Relaxed crystal structures

LiGaO2 (Pna21), relaxed in r2SCAN+rVV10:
{"group": "Pna2_1", "cell": {"a": 5.381, "b": 6.323, "c": 4.986}, "sites": [["Ga", "4a", 0.0835, 0.1261, 0], ["Li", "4a", 0.4181, 0.1243, 0.4959], ["O", "4a", 0.4099, 0.1366, 0.8896], ["O", "4a", 0.0708, 0.114, 0.3711]]}

LiGaO2 (R-3m), relaxed in r2SCAN+rVV10:
{"group": "R-3m", "cell": {"a": 2.901, "c": 14.334}, "sites": [["Li", "3a", 0, 0, 0], ["Ga", "3b", 0, 0, 0.5], ["O", "6c", 0, 0, 0.2419]]}

NaGaO2 (R-3m), relaxed in r2SCAN+rVV10:
{"group": "R-3m", "cell": {"a": 2.97, "c": 15.871}, "sites": [["Na", "3a", 0, 0, 0], ["Ga", "3b", 0, 0, 0.5], ["O", "6c", 0, 0, 0.2331]]}

LiGaO2 (I41/amd), relaxed in r2SCAN+rVV10:
{"group": "I4_1/amd", "origin": 1, "cell": {"a": 4.019, "c": 8.46}, "sites": [["Ga", "4a", 0, 0, 0], ["Li", "4b", 0, 0, 0.5], ["O", "8e", 0, 0, 0.2299]]}

Li3InGa2O6 (C2/m), relaxed in r2SCAN+rVV10:
{"group": "C2/m", "cell": {"a": 5.181, "b": 9.008, "c": 5.128, "beta": 109.13}, "sites": [["Ga", "4g", 0, 0.1661, 0], ["In", "2b", 0, 0.5, 0], ["Li", "2c", 0, 0, 0.5], ["Li", "4h", 0, 0.6785, 0.5], ["O", "4i", 0.2192, 0, 0.2307], ["O", "8j", 0.2517, 0.3225, 0.2287]]}

LiGaO2 (Fd-3m), relaxed in r2SCAN:
{"group": "Fd-3m", "origin": 2, "cell": {"a": 8.242}, "sites": [["Li", "16c", 0, 0, 0], ["Ga", "16d", 0.5, 0.5, 0.5], ["O", "32e", 0.258, 0.258, 0.258]]}

NaGaO2 (Fd-3m), relaxed in r2SCAN+rVV10:
{"group": "Fd-3m", "origin": 2, "cell": {"a": 8.593}, "sites": [["Na", "16c", 0, 0, 0], ["Ga", "16d", 0.5, 0.5, 0.5], ["O", "32e", 0.2647, 0.2647, 0.2647]]}

Na3InGa2O6 (C2/m), relaxed in r2SCAN+rVV10:
{"group": "C2/m", "cell": {"a": 5.299, "b": 9.183, "c": 5.624, "beta": 108.36}, "sites": [["Ga", "4g", 0, 0.1668, 0], ["In", "2b", 0, 0.5, 0], ["Na", "2c", 0, 0, 0.5], ["Na", "4h", 0, 0.6671, 0.5], ["O", "4i", 0.2151, 0, 0.205], ["O", "8j", 0.2448, 0.3235, 0.2034]]}

Li3MgGa4O7N (Cm), relaxed in r2SCAN+rVV10:
{"group": "Cm", "cell": {"a": 10.102, "b": 5.873, "c": 5.896, "beta": 125.42}, "sites": [["Li", "2a", 0, 0, 0], ["Li", "4b", 0.2467, 0.2384, 0.4987], ["Mg", "2a", 0.0006, 0, 0.4992], ["Ga", "2a", 0.4919, 0, 0.9865], ["Ga", "2a", 0.4999, 0, 0.498], ["Ga", "4b", 0.2492, 0.2437, 0.9898], ["O", "2a", 0.2602, 0, 0.2495], ["O", "2a", 0.7396, 0, 0.2147], ["O", "2a", 0.7403, 0, 0.7574], ["O", "4b", 0.0044, 0.2611, 0.7501], ["O", "4b", 0.4966, 0.2404, 0.2543], ["N", "2a", 0.2572, 0, 0.7748]]}

Na4MgGa2SnO8 (P2/m), relaxed in r2SCAN+rVV10:
{"group": "P2/m", "cell": {"a": 5.255, "b": 6.079, "c": 5.61, "beta": 108.16}, "sites": [["Mg", "1a", 0, 0, 0], ["Sn", "1b", 0, 0.5, 0], ["Ga", "2j", 0.5, 0.2388, 0], ["Na", "1g", 0.5, 0, 0.5], ["Na", "1h", 0.5, 0.5, 0.5], ["Na", "2k", 0, 0.2411, 0.5], ["O", "2m", 0.724, 0, 0.2021], ["O", "2n", 0.7291, 0.5, 0.2029], ["O", "4o", 0.2432, 0.2533, 0.2037]]}

Li4MgGa2SnO8 (C2/m), relaxed in r2SCAN:
{"group": "C2/m", "cell": {"a": 10.3, "b": 5.887, "c": 5.982, "beta": 125.01}, "sites": [["Li", "2a", 0, 0, 0], ["Li", "2c", 0, 0, 0.5], ["Li", "4f", 0.25, 0.25, 0.5], ["Mg", "2b", 0, 0.5, 0], ["Sn", "2d", 0, 0.5, 0.5], ["Ga", "4e", 0.25, 0.25, 0], ["O", "4i", 0.2536, 0, 0.242], ["O", "4i", 0.2548, 0, 0.7838], ["O", "8j", 0.0103, 0.2587, 0.7574]]}

Li4MgGa2SnO8 (P43212), relaxed in r2SCAN:
{"group": "P4_32_12", "cell": {"a": 8.407, "c": 8.402}, "sites": [["Sn", "4a", 0.625, 0.625, 0], ["Mg", "4a", 0.1304, 0.1304, 0], ["Ga", "8b", 0.3745, 0.8814, -0.007], ["Li", "4a", 0.3698, 0.3698, 0], ["Li", "4a", 0.8753, 0.8753, 0], ["Li", "8b", 0.1247, 0.6229, -0.0083], ["O", "8b", 0.6163, 0.8716, 0.9874], ["O", "8b", 0.116, 0.3752, 0.9894], ["O", "8b", 0.1371, 0.8794, 0.0041], ["O", "8b", 0.3813, 0.6391, -0.0015]]}

Li4ZnGa2SnO8 (P43212), relaxed in r2SCAN+rVV10:
{"group": "P4_32_12", "cell": {"a": 8.401, "c": 8.395}, "sites": [["Sn", "4a", 0.6252, 0.6252, 0], ["Zn", "4a", 0.1316, 0.1316, 0], ["Ga", "8b", 0.3751, 0.8812, 0.9944], ["Li", "4a", 0.3697, 0.3697, 0], ["Li", "4a", 0.8763, 0.8763, 0], ["Li", "8b", 0.1259, 0.6236, 0.9907], ["O", "8b", 0.6163, 0.8718, 0.988], ["O", "8b", 0.1158, 0.378, 0.9882], ["O", "8b", 0.1382, 0.8759, 0.0039], ["O", "8b", 0.3817, 0.639, 1.0022]]}

Li4InGa3O8 (P4332), relaxed in r2SCAN+rVV10:
{"group": "P4_332", "cell": {"a": 8.393}, "sites": [["In", "4b", 0.625, 0.625, 0.625], ["Ga", "12d", 0.125, 0.3813, 0.8687], ["Li", "4a", 0.125, 0.125, 0.125], ["Li", "12d", 0.125, 0.6219, 0.6281], ["O", "8c", 0.3811, 0.3811, 0.3811], ["O", "24e", 0.1068, 0.1308, 0.3853]]}

Li4MgGa2SnO8 (P43), relaxed in r2SCAN:
{"group": "P4_3", "cell": {"a": 8.405, "c": 8.413}, "sites": [["Sn", "4a", 0.6276, 0.1233, 0], ["Mg", "4a", 0.8817, 0.876, 0.0048], ["Ga", "4a", 0.1287, 0.6353, -0.0017], ["Ga", "4a", 0.3745, 0.3807, -0.007], ["Li", "4a", 0.3687, 0.8703, -0.0027], ["Li", "4a", 0.8765, 0.3724, -0.0005], ["Li", "4a", 0.1228, 0.1112, -0.0026], ["Li", "4a", 0.624, 0.6275, 0.0043], ["O", "4a", 0.6135, 0.3728, 0.9863], ["O", "4a", 0.8679, 0.1238, 0.0042], ["O", "4a", 0.1248, 0.8622, 0.9985], ["O", "4a", 0.3699, 0.6156, 0.0069], ["O", "4a", 0.1377, 0.391, 0.0038], ["O", "4a", 0.8873, 0.6238, 0.9943], ["O", "4a", 0.3803, 0.1414, -0.0104], ["O", "4a", 0.627, 0.8782, 1.0099]]}

Na5In2Ga3O10 (C2/m), relaxed in r2SCAN:
{"group": "C2/m", "cell": {"a": 5.351, "b": 15.421, "c": 5.662, "beta": 108.38}, "sites": [["Ga", "2a", 0, 0, 0], ["Ga", "4g", 0, 0.1996, 0], ["In", "4g", 0, 0.3976, 0], ["Na", "2d", 0, 0.5, 0.5], ["Na", "4h", 0, 0.1018, 0.5], ["Na", "4h", 0, 0.2999, 0.5], ["O", "4i", 0.7536, 0, 0.2098], ["O", "8j", 0.7449, 0.2071, 0.2021], ["O", "8j", 0.7166, 0.4003, 0.2031]]}

Na5In2Ga3O10 (C2/m), relaxed in r2SCAN+rVV10:
{"group": "C2/m", "cell": {"a": 5.336, "b": 15.379, "c": 5.633, "beta": 108.43}, "sites": [["Ga", "2a", 0, 0, 0], ["Ga", "4g", 0, 0.1996, 0], ["In", "4g", 0, 0.3977, 0], ["Na", "2d", 0, 0.5, 0.5], ["Na", "4h", 0, 0.1019, 0.5], ["Na", "4h", 0, 0.3001, 0.5], ["O", "4i", 0.754, 0, 0.2111], ["O", "8j", 0.7453, 0.2071, 0.2032], ["O", "8j", 0.717, 0.4004, 0.2042]]}

Na5In2Ga3O10 (I-4), relaxed in r2SCAN+rVV10:
{"group": "I-4", "cell": {"a": 11.876, "c": 7.666}, "sites": [["Ga", "2a", 0, 0, 0], ["Ga", "2d", 0, 0.5, 0.75], ["Ga", "8g", 0.0929, 0.1994, 0.2412], ["In", "8g", 0.3975, 0.7991, 0.0048], ["Na", "2b", 0, 0, 0.5], ["Na", "2c", 0, 0.5, 0.25], ["Na", "8g", 0.393, 0.7982, 0.4871], ["Na", "8g", 0.097, 0.1947, 0.7674], ["O", "8g", 0.1187, 0.0682, 0.1161], ["O", "8g", 0.5316, 0.8646, 0.1399], ["O", "8g", 0.9373, 0.6698, 0.1185], ["O", "8g", 0.3324, 0.4655, 0.1312], ["O", "8g", 0.7305, 0.2711, 0.15]]}

Na5In2Ga3O10 (P-1), relaxed in r2SCAN+rVV10:
{"group": "P-1", "cell": {"a": 5.338, "b": 8.138, "c": 6.417, "alpha": 68.78, "beta": 106.07, "gamma": 70.84}, "sites": [["Ga", "1a", 0, 0, 0], ["Ga", "2i", 0.8012, 0.3984, 0.0015], ["In", "2i", 0.6025, 0.7953, 0], ["Na", "1b", 0, 0, 0.5], ["Na", "2i", 0.7973, 0.4025, 0.4992], ["Na", "2i", 0.5939, 0.8001, 0.4996], ["O", "2i", 0.7964, 0.9149, 0.2116], ["O", "2i", 0.5781, 0.3332, 0.2028], ["O", "2i", 0.9944, 0.504, 0.2046], ["O", "2i", 0.3553, 0.7202, 0.202], ["O", "2i", 0.159, 0.1174, 0.205]]}
